Relaxed structures from a DFT study of gaseous HMe-amd; name: N,N'-dimethylacetamidine

They can include metastable forms and fragments. An ion may have rearranged or come apart. Learned potentials proposed many of the starting structures.

The cation of the molecule with SMILES CN=C(C)NC (4 C, 10 H and 2 N atoms, charge +1, doublet), relaxed in ωB97X-D3(BJ):
16
pbc="F F F"
C -0.556 1.782 -1.085
N 0.172 0.569 -0.855
C -0.215 -0.377 0.009
C -1.645 -0.828 0.041
N 0.69 -0.951 0.759
C 2.102 -0.563 0.8
H 0.115 2.517 -1.552
H -1.333 1.554 -1.844
H -1.039 2.195 -0.186
H -1.993 -1.037 -0.981
H -1.768 -1.729 0.655
H -2.268 -0.018 0.454
H 0.383 -1.702 1.364
H 2.694 -1.434 1.106
H 2.254 0.256 1.517
H 2.406 -0.233 -0.204

The neutral form of the molecule with SMILES CN=C(C)[NH] (3 C, 7 H and 2 N atoms, doublet), relaxed in ωB97X-D3(BJ):
12
pbc="F F F"
C 1.423 0.719 0.385
N 0.163 1.145 -0.172
C -0.789 0.213 -0.338
C -0.599 -1.238 0.028
N -1.946 0.578 -0.844
H 1.893 -0.057 -0.233
H 2.098 1.571 0.452
H 1.292 0.293 1.388
H -1.511 -1.788 -0.195
H -0.367 -1.344 1.091
H 0.23 -1.676 -0.534
H -1.886 1.583 -1.028

The cation of the molecule with SMILES CN=C(C)[NH] (3 C, 7 H and 2 N atoms, charge +1, singlet), relaxed in ωB97X-D3(BJ):
12
pbc="F F F"
C 1.177 0.568 0.683
N -0.004 0.017 -0.026
C -1.006 0.747 -0.272
C 0.016 -1.407 -0.442
N -1.873 1.457 -0.626
H 2.045 0.455 0.033
H 1.012 1.621 0.903
H 1.316 0.008 1.607
H -0.91 -1.648 -0.959
H 0.12 -2.024 0.451
H 0.865 -1.553 -1.108
H -2.759 1.759 -0.242

The anion of the molecule with SMILES CN=C(C)[NH] (3 C, 7 H and 2 N atoms, charge -1, singlet), relaxed in ωB97X-D3(BJ):
12
pbc="F F F"
C -1.626 -0.24 0.817
N -0.241 -0.594 0.649
C 0.399 0.119 -0.27
C 1.869 -0.249 -0.429
N -0.013 1.095 -1.066
H -1.776 0.815 1.126
H -2.078 -0.871 1.592
H -2.231 -0.37 -0.104
H 2.112 -1.11 0.196
H 2.497 0.6 -0.14
H 2.088 -0.473 -1.477
H -0.999 1.278 -0.893

The neutral form of the molecule with SMILES CN=[C]NC (3 C, 7 H and 2 N atoms, doublet), relaxed in ωB97X-D3(BJ):
12
pbc="F F F"
C 2.249 -0.64 -0.007
N 0.891 -0.141 0.033
C -0.139 -0.753 -0.288
N -1.405 -0.297 -0.345
C -1.758 1.019 0.175
H 2.838 -0.054 -0.717
H 2.709 -0.532 0.978
H 2.287 -1.693 -0.303
H -2.129 -0.987 -0.422
H -1.125 1.772 -0.296
H -2.801 1.229 -0.066
H -1.615 1.078 1.259

The cation of the molecule with SMILES CN=[C]NC (3 C, 7 H and 2 N atoms, charge +1, singlet), relaxed in ωB97X-D3(BJ):
12
pbc="F F F"
C 2.362 0.755 0.686
N 1.028 0.541 0.192
C -0.04 0.382 -0.201
N -1.237 0.181 -0.633
C -1.991 -1.068 -0.37
H 2.994 1.065 -0.144
H 2.333 1.515 1.465
H 2.717 -0.191 1.093
H -1.668 0.92 -1.175
H -2.235 -1.542 -1.319
H -1.367 -1.734 0.222
H -2.897 -0.826 0.184

The anion of the molecule with SMILES CN=[C]NC (3 C, 7 H and 2 N atoms, charge -1, singlet), relaxed in ωB97X-D3(BJ):
12
pbc="F F F"
C 2.429 -0.127 -0.316
N 1.188 0.477 0.114
C 0.152 -0.3 0.104
N -1.003 0.353 0.59
C -2.287 -0.121 0.139
H 3.177 -0.119 0.494
H 2.873 0.44 -1.151
H 2.291 -1.171 -0.643
H -0.911 1.369 0.6
H -2.54 0.169 -0.897
H -3.091 0.244 0.794
H -2.277 -1.213 0.173

The neutral form of the molecule with SMILES [CH2]N=C(C)NC (4 C, 9 H and 2 N atoms, doublet), relaxed in ωB97X-D3(BJ):
15
pbc="F F F"
C -0.619 2.126 0.548
N 0.089 1.163 -0.039
C -0.206 -0.107 0.119
C -1.329 -0.634 0.971
N 0.538 -1.035 -0.565
C 1.713 -0.657 -1.322
H -0.315 3.163 0.379
H -1.49 1.936 1.19
H -2.301 -0.261 0.606
H -1.364 -1.733 0.966
H -1.22 -0.294 2.013
H 0.449 -1.995 -0.282
H 1.442 0.065 -2.107
H 2.478 -0.181 -0.686
H 2.136 -1.556 -1.792

The cation of the molecule with SMILES [CH2]N=C(C)NC (4 C, 9 H and 2 N atoms, charge +1, singlet), relaxed in ωB97X-D3(BJ):
15
pbc="F F F"
C -0.859 1.906 0.584
N 0.001 0.988 0.674
C -0.032 -0.323 0.392
C -0.596 -1.265 1.405
N 0.536 -0.759 -0.699
C 1.147 0.098 -1.719
H -0.602 2.91 0.944
H -1.86 1.745 0.151
H -1.669 -1.052 1.534
H -0.464 -2.314 1.106
H -0.103 -1.093 2.373
H 0.584 -1.761 -0.825
H 0.373 0.586 -2.328
H 1.766 0.861 -1.227
H 1.776 -0.526 -2.365

The anion of the molecule with SMILES [CH2]N=C(C)NC (4 C, 9 H and 2 N atoms, charge -1, singlet), relaxed in ωB97X-D3(BJ):
15
pbc="F F F"
C 1.427 1.649 0.314
N 0.099 1.466 0.346
C -0.51 0.311 0.303
C -1.993 0.209 0.537
N 0.221 -0.938 0.342
C 0.653 -1.395 -0.976
H 2.146 0.846 0.077
H 1.807 2.678 0.335
H -2.443 1.213 0.474
H -2.505 -0.442 -0.201
H -2.237 -0.217 1.537
H 1.054 -0.773 0.911
H -0.218 -1.772 -1.541
H 1.131 -0.602 -1.585
H 1.368 -2.235 -0.875

The neutral form of the molecule with SMILES C[C]=NC (3 C, 6 H and 1 N atoms, doublet), relaxed in ωB97X-D3(BJ):
10
pbc="F F F"
C -1.887 -0.134 -0.294
C -0.404 -0.011 -0.397
N 0.445 0.012 0.489
C 1.88 0.134 0.285
H -2.361 0.736 -0.753
H -2.201 -0.214 0.752
H -2.222 -1.016 -0.844
H 2.236 1.022 0.811
H 2.373 -0.735 0.724
H 2.142 0.207 -0.774

The cation of the molecule with SMILES C[C]=NC (3 C, 6 H and 1 N atoms, charge +1, singlet), relaxed in ωB97X-D3(BJ):
10
pbc="F F F"
C 1.951 -0.043 -0.479
C 0.544 -0.012 -0.134
N -0.561 0.013 0.138
C -1.96 0.043 0.481
H 2.35 -1.033 -0.248
H 2.058 0.164 -1.546
H 2.475 0.718 0.104
H -2.04 -0.003 1.566
H -2.438 -0.819 0.019
H -2.379 0.973 0.099

The anion of the molecule with SMILES C[C]=NC (3 C, 6 H and 1 N atoms, charge -1, singlet), relaxed in ωB97X-D3(BJ):
10
pbc="F F F"
C -1.828 -0.138 -0.288
C -0.333 0 -0.592
N 0.375 0.009 0.481
C 1.814 0.136 0.3
H -2.371 0.716 -0.714
H -2.04 -0.2 0.795
H -2.224 -1.032 -0.786
H 2.185 1.033 0.819
H 2.331 -0.725 0.75
H 2.089 0.201 -0.765
